Relaxed point defects in Sr3P4 (Fdd2)

Each is one defect in a periodic cell, named by the atoms that it adds and removes. Nearby atoms may have rearranged, and its site needn't be the most stable one. Unless it was free, the lattice is the bulk crystal's, which may come from another functional.

P in place of one Sr atom (P33Sr23, charge -1), loosely relaxed in r2SCAN+rVV10:
56
Lattice="0 0 11.6647 7.1279 -8.6671 5.8324 7.1279 8.6671 5.8324" pbc="T T T"
P 1.153 0.094 2.761
P 2.222 -1.279 4.196
Sr 3.596 -4.372 4.319
Sr 3.57 1.447 4.305
P 4.657 4.295 4.297
P 5.785 5.596 5.739
Sr 7.091 -2.87 5.807
P 5.961 0.04 5.795
P 7.597 7.798 6.45
Sr 3.487 -1.366 7.195
P 4.83 1.342 7.208
P 4.686 -4.236 7.257
Sr 7.145 -5.731 8.604
Sr 7.103 5.753 8.647
P 5.727 -2.903 8.7
Sr 7.119 0.02 8.703
P 8.439 2.97 8.686
P 1.128 -0.032 8.904
P 9.494 -4.357 10.145
P 11.968 1.387 10.084
Sr 10.761 -1.398 10.248
P 4.734 4.382 10.163
Sr 3.487 1.437 10.307
P 1.869 -1.321 10.637
P 8.378 -5.697 11.533
Sr 7.115 -2.915 11.639
P 5.987 0.031 11.619
P 8.289 -0.005 11.62
Sr 7.166 2.945 11.648
P 5.847 5.706 11.589
Sr 10.664 -4.351 13.048
P 9.392 -1.312 13.049
P 4.894 1.348 13.044
P 4.753 -4.341 13.095
Sr 3.601 -1.448 13.148
Sr 10.834 1.417 13.058
P 9.527 4.37 13.13
P 5.855 -3.006 14.505
Sr 7.148 0.027 14.526
P 13.084 0.061 14.549
P 8.45 2.998 14.509
Sr 7.169 -5.776 14.617
Sr 7.048 5.774 14.639
P 9.573 -4.273 15.972
Sr 10.689 -1.384 16.007
P 12.033 1.387 15.986
Sr 10.696 4.305 16.029
P 8.459 -5.543 17.396
P 8.272 -0.013 17.467
Sr 14.222 -0.025 17.464
Sr 7.152 2.916 17.482
Sr 10.703 -4.282 18.895
P 9.38 -1.329 18.88
P 9.58 4.255 18.933
Sr 10.753 1.397 18.965
P 13.146 0.055 20.445

P in place of one Sr atom (P33Sr23, charge -3), loosely relaxed in r2SCAN+rVV10:
56
Lattice="0 0 11.6647 7.1279 -8.6671 5.8324 7.1279 8.6671 5.8324" pbc="T T T"
P 1.135 -0.019 2.899
P 2.255 -1.379 4.298
Sr 3.564 1.385 4.372
P 4.72 4.356 4.383
P 6.008 -0.009 5.809
P 5.902 5.693 5.766
Sr 7.146 -8.51 5.851
Sr 7.091 -3.003 6.037
P 4.646 -4.645 6.947
P 4.901 1.314 7.197
Sr 3.552 -1.496 7.291
Sr 3.663 4.341 7.262
P 6.183 -4.397 8.478
P 8.428 3.02 8.624
P 1.137 -0.056 8.73
Sr 7.242 0.145 8.752
Sr 7.105 5.767 8.759
P 5.778 -2.344 9.081
Sr 3.723 -4.403 10.094
P 11.984 1.304 10.113
Sr 10.675 4.285 10.108
P 9.536 -4.475 10.212
Sr 10.672 -1.469 10.214
P 2.223 -1.317 10.186
Sr 3.639 1.369 10.172
P 4.803 4.289 10.199
Sr 7.159 -8.588 11.6
Sr 7.164 -3.019 11.626
P 5.998 0.006 11.69
P 8.299 -0.041 11.684
Sr 7.189 2.888 11.728
P 5.836 5.61 11.672
P 8.576 -5.735 11.752
P 4.739 -4.333 13.091
Sr 3.53 -1.433 13.09
P 9.385 -1.41 13.068
P 4.895 1.334 13.107
Sr 3.492 4.24 13.122
Sr 10.727 1.311 13.196
P 9.538 4.306 13.152
P 5.821 -3.006 14.518
P 8.427 2.938 14.528
Sr 7.186 -5.759 14.563
Sr 7.126 -0.102 14.575
P 13.095 -0.033 14.629
Sr 7.12 5.739 14.601
P 9.635 -4.4 15.938
P 11.891 1.207 16.027
Sr 10.687 -1.521 16.08
P 8.514 -5.68 17.321
Sr 7.176 2.898 17.438
P 8.303 -0.059 17.501
P 9.423 -1.37 18.926
Sr 10.753 1.396 18.911
P 9.571 4.306 18.868
P 13.091 -0.018 20.366

P in place of one Sr atom (P33Sr23, charge -2, atomic moments summing to 0.4 μB), relaxed in r2SCAN+rVV10:
56
Lattice="0 0 11.6647 7.1279 -8.6671 5.8324 7.1279 8.6671 5.8324" pbc="T T T"
P 1.144 -0.028 2.909
P 2.256 -1.385 4.316
Sr 3.565 1.39 4.366
P 4.72 4.356 4.391
P 6.002 -0.017 5.826
P 5.902 5.691 5.773
Sr 7.15 -8.529 5.856
Sr 7.096 -2.991 5.957
P 4.632 -4.677 6.925
P 4.895 1.307 7.208
Sr 3.537 -1.474 7.275
Sr 3.658 4.343 7.273
P 6.175 -4.447 8.482
P 8.43 3.009 8.623
P 1.157 -0.062 8.733
Sr 7.244 0.15 8.753
Sr 7.102 5.764 8.765
P 5.844 -2.422 9.044
Sr 3.635 -4.354 10.126
P 12.006 1.295 10.099
Sr 10.668 4.288 10.093
P 9.54 -4.471 10.215
Sr 10.672 -1.467 10.212
P 2.247 -1.336 10.191
Sr 3.631 1.385 10.186
P 4.784 4.307 10.208
Sr 7.167 -8.577 11.602
Sr 7.187 -3.015 11.664
P 5.999 0.001 11.683
P 8.295 -0.047 11.685
Sr 7.18 2.891 11.713
P 5.835 5.619 11.669
P 8.577 -5.731 11.751
P 4.737 -4.33 13.084
Sr 3.529 -1.421 13.114
P 9.384 -1.413 13.074
P 4.902 1.333 13.098
Sr 3.498 4.248 13.128
P 9.542 4.316 13.147
Sr 10.728 1.285 13.182
P 5.82 -3.012 14.517
P 8.453 2.941 14.518
Sr 7.19 -5.766 14.565
Sr 7.125 -0.096 14.57
P 13.11 -0.018 14.631
Sr 7.104 5.742 14.598
P 9.613 -4.382 15.965
P 11.926 1.256 15.998
Sr 10.695 -1.492 16.087
P 8.49 -5.672 17.341
Sr 7.163 2.901 17.443
P 8.294 -0.076 17.491
P 9.399 -1.37 18.932
Sr 10.754 1.396 18.912
P 9.567 4.304 18.872
P 13.111 -0.026 20.361

One P vacancy (P71Sr54, charge +1), relaxed in r2SCAN+rVV10:
125
Lattice="-7.1279 -8.6671 -11.6647 -7.1279 8.6671 -11.6647 7.1279 0 -14.5809" pbc="T T T"
P -5.965 0.012 -34.954
P -8.246 0.057 -34.97
P -4.858 -1.335 -33.57
Sr -7.215 -0.236 -32.061
Sr -3.596 -1.42 -30.614
Sr -3.54 4.333 -30.645
P -6.011 -0.015 -29.181
P -8.308 -0.004 -29.148
Sr -7.203 2.873 -28.989
P -4.879 -1.318 -27.775
Sr -3.565 -4.344 -27.72
P -9.422 1.307 -27.73
Sr -3.537 1.421 -27.69
P -4.738 4.306 -27.718
P -2.428 4.357 -27.71
Sr -0.044 -2.902 -26.26
P -1.162 0.028 -26.254
P -5.828 2.994 -26.278
P -1.323 5.675 -26.3
Sr -7.146 -0.041 -26.245
P -4.711 -4.363 -24.792
P -2.409 -4.31 -24.786
Sr -3.597 -1.412 -24.782
P -2.267 1.346 -24.841
Sr -10.667 1.411 -24.765
Sr -3.574 4.329 -24.801
P -5.808 -5.68 -23.372
Sr 0.081 -5.703 -23.404
P -1.298 -2.992 -23.377
Sr -0.005 0.016 -23.353
P 1.298 2.995 -23.373
Sr -7.164 -2.93 -23.316
P -8.278 0.008 -23.33
P -5.979 -0.033 -23.334
Sr -7.106 2.915 -23.318
Sr -0.035 5.741 -23.334
Sr -3.565 -4.329 -21.888
Sr -10.728 -1.423 -21.863
P -4.867 -1.348 -21.921
P -9.38 1.332 -21.922
Sr -3.536 1.409 -21.867
P -4.723 4.311 -21.876
P -2.43 4.343 -21.884
Sr -3.607 7.268 -21.862
P -2.124 -7.263 -21.845
P 2.421 -4.446 -21.784
P -8.44 -2.997 -20.459
P -5.828 2.991 -20.465
P -1.327 5.646 -20.464
Sr -7.1 -5.754 -20.405
Sr -0.023 -2.883 -20.432
Sr -7.118 -0.011 -20.433
P -1.149 0.015 -20.417
P 1.152 -0.033 -20.418
Sr 0.032 2.91 -20.405
P -4.695 -4.374 -18.965
P -2.376 -4.337 -18.966
P 2.254 -1.349 -19.001
P -2.261 1.33 -19.008
Sr -10.59 1.407 -19.026
Sr 3.601 1.406 -18.951
P -9.561 4.346 -18.984
Sr -3.578 4.32 -18.965
P 2.407 4.303 -18.958
P -4.871 7.321 -19.005
Sr -3.543 -7.265 -18.943
Sr -3.591 -1.425 -18.948
P -1.262 -3.016 -17.564
P -8.471 5.661 -17.565
P -5.812 -5.67 -17.548
Sr -7.173 -2.92 -17.495
P -8.291 0.023 -17.509
P -5.992 -0.019 -17.503
Sr 0.006 0.008 -17.507
Sr -7.108 2.923 -17.494
P 1.307 2.984 -17.543
Sr -0.039 5.721 -17.459
Sr -3.581 -4.304 -16.054
P -4.889 -1.338 -16.093
P 4.87 1.342 -16.084
P -9.431 1.359 -16.112
P -9.547 -4.316 -16.041
Sr 3.524 -1.406 -16.03
Sr -3.536 1.409 -16.028
P -4.727 4.298 -16.039
P -2.425 4.342 -16.034
Sr -3.623 7.227 -16.02
Sr -7.097 -5.748 -14.572
P -8.441 -2.992 -14.634
Sr -0.03 -2.901 -14.552
Sr -7.152 0.015 -14.601
P -1.147 0.023 -14.581
P 1.155 -0.018 -14.575
Sr 0.031 2.914 -14.564
P -5.835 2.987 -14.627
Sr -7.168 5.748 -14.569
P -1.319 5.662 -14.622
P 2.266 -1.33 -13.159
P -2.26 1.339 -13.174
P -4.882 7.321 -13.161
P -4.714 -4.357 -13.128
P -2.418 -4.314 -13.126
Sr -3.602 -1.409 -13.117
Sr 3.612 1.419 -13.098
Sr -3.574 4.32 -13.131
P -5.822 -5.665 -11.71
P -1.316 -2.994 -11.714
P -5.988 -0.012 -11.68
Sr -0.008 -0.001 -11.675
Sr -7.103 2.923 -11.656
P -4.887 -1.331 -10.271
Sr -3.585 -4.283 -10.202
Sr -3.534 1.413 -10.2
P -4.721 4.308 -10.205
P -2.419 4.353 -10.205
P -1.156 0.015 -8.752
P 1.145 -0.027 -8.75
Sr -0.04 -2.918 -8.749
Sr -3.619 -1.442 -7.307
P -2.265 1.329 -7.342
Sr -3.563 4.317 -7.302
Sr -0.011 -0.01 -5.847
P -1.153 0.02 -2.914
P 1.144 -0.027 -2.914
Sr -0.004 0 -0.011

One P vacancy (P71Sr54, charge -1), relaxed in r2SCAN+rVV10:
125
Lattice="-7.1279 -8.6671 -11.6647 -7.1279 8.6671 -11.6647 7.1279 0 -14.5809" pbc="T T T"
P -8.279 0.026 -34.997
P -5.979 -0.016 -34.992
P -4.876 -1.338 -33.578
Sr -7.131 0.014 -32.093
Sr -3.593 -1.425 -30.611
Sr -3.558 4.429 -30.61
P -8.281 0.021 -29.169
P -5.982 -0.033 -29.171
P -4.879 -1.356 -27.759
P -9.384 1.345 -27.759
Sr -3.563 -4.355 -27.736
Sr -3.534 1.41 -27.719
P -4.709 4.286 -27.689
P -2.4 4.331 -27.684
Sr -7.133 -0.001 -26.265
P -1.162 0.023 -26.252
P -5.825 2.975 -26.28
P -1.299 5.667 -26.282
Sr -0.045 -2.911 -26.225
P -2.296 1.342 -24.861
P -4.722 -4.368 -24.808
P -2.418 -4.314 -24.797
Sr -3.617 -1.417 -24.781
Sr -10.66 1.424 -24.776
Sr -3.575 4.344 -24.8
P -1.321 -2.982 -23.387
Sr 0.03 -5.722 -23.293
Sr -7.181 -2.928 -23.341
P -8.307 0.013 -23.338
P -6.01 -0.038 -23.344
Sr -0.116 0.045 -23.305
Sr -7.113 2.917 -23.328
P 1.293 2.971 -23.337
Sr -0.044 5.747 -23.312
P -2.262 -7.321 -21.927
Sr -3.559 -4.324 -21.893
P 2.429 -4.347 -21.868
Sr -10.733 -1.418 -21.859
P -4.918 -1.361 -21.936
P -9.402 1.34 -21.921
P -4.748 4.327 -21.877
P -2.443 4.37 -21.88
Sr -3.608 7.261 -21.874
Sr -3.581 1.405 -21.841
P -8.444 -2.998 -20.473
P -1.22 0.142 -20.478
P -5.879 3.014 -20.488
P -1.336 5.686 -20.46
Sr -7.087 -5.74 -20.407
P 1.299 -5.625 -20.444
Sr -7.143 0 -20.432
Sr -0.041 2.932 -20.405
Sr 0.045 -2.771 -20.334
Sr -3.526 -7.238 -18.952
P -4.709 -4.351 -18.963
P -2.406 -4.302 -18.972
Sr -3.574 -1.376 -18.993
P 2.415 -1.374 -18.988
P -2.34 1.399 -19.003
Sr -3.595 4.312 -18.977
P 2.434 4.291 -18.988
P -4.865 7.344 -19.01
Sr -10.669 1.43 -18.926
Sr 3.646 1.361 -18.926
P -9.518 4.337 -18.949
Sr 0.047 -0.026 -17.691
P 1.319 2.965 -17.596
P -8.35 5.64 -17.573
P -5.819 -5.67 -17.544
Sr 0.041 -5.734 -17.495
P -1.319 -2.99 -17.547
Sr -7.156 -2.92 -17.492
P -8.289 0.005 -17.499
P -5.983 -0.038 -17.502
Sr -7.096 2.894 -17.486
Sr -0.039 5.733 -17.507
Sr -3.566 -4.32 -16.059
Sr 3.528 -1.432 -16.101
P -4.868 -1.346 -16.09
P -9.388 1.328 -16.086
P 4.906 1.344 -16.08
Sr -3.509 1.404 -16.077
P -9.522 -4.324 -16.046
P -4.721 4.303 -16.038
P -2.418 4.353 -16.044
Sr -3.591 7.251 -16.032
Sr -7.081 -5.739 -14.563
P -8.433 -2.993 -14.627
Sr -0.028 -2.916 -14.592
Sr -7.123 -0.001 -14.594
P -1.145 0.011 -14.62
P 1.148 -0.033 -14.624
Sr 0.03 2.899 -14.608
P -5.819 2.983 -14.623
Sr -7.155 5.749 -14.565
P -1.303 5.667 -14.636
P 2.255 -1.337 -13.187
P -2.254 1.335 -13.193
P -4.852 7.322 -13.162
P -4.72 -4.343 -13.113
P -2.421 -4.299 -13.127
Sr -3.607 -1.398 -13.094
Sr 3.598 1.406 -13.134
Sr -3.558 4.309 -13.138
P -5.821 -5.664 -11.698
P -1.313 -2.981 -11.721
Sr 0.001 0.005 -11.702
P 1.303 2.989 -11.723
Sr -7.121 8.657 -11.672
P -5.992 -0.029 -11.625
Sr -7.104 2.911 -11.645
Sr -3.568 -4.311 -10.205
P -4.924 -1.335 -10.169
Sr -3.541 1.396 -10.18
P -4.725 4.284 -10.186
P -2.425 4.341 -10.205
Sr -0.037 -2.904 -8.752
P 1.149 -0.009 -8.755
P -1.15 0.032 -8.749
P -2.248 1.362 -7.334
Sr -3.563 4.336 -7.299
Sr -3.527 -1.423 -7.164
Sr 0.018 0.01 -5.841
P -1.105 0.024 -2.908
P 1.183 -0.014 -2.909
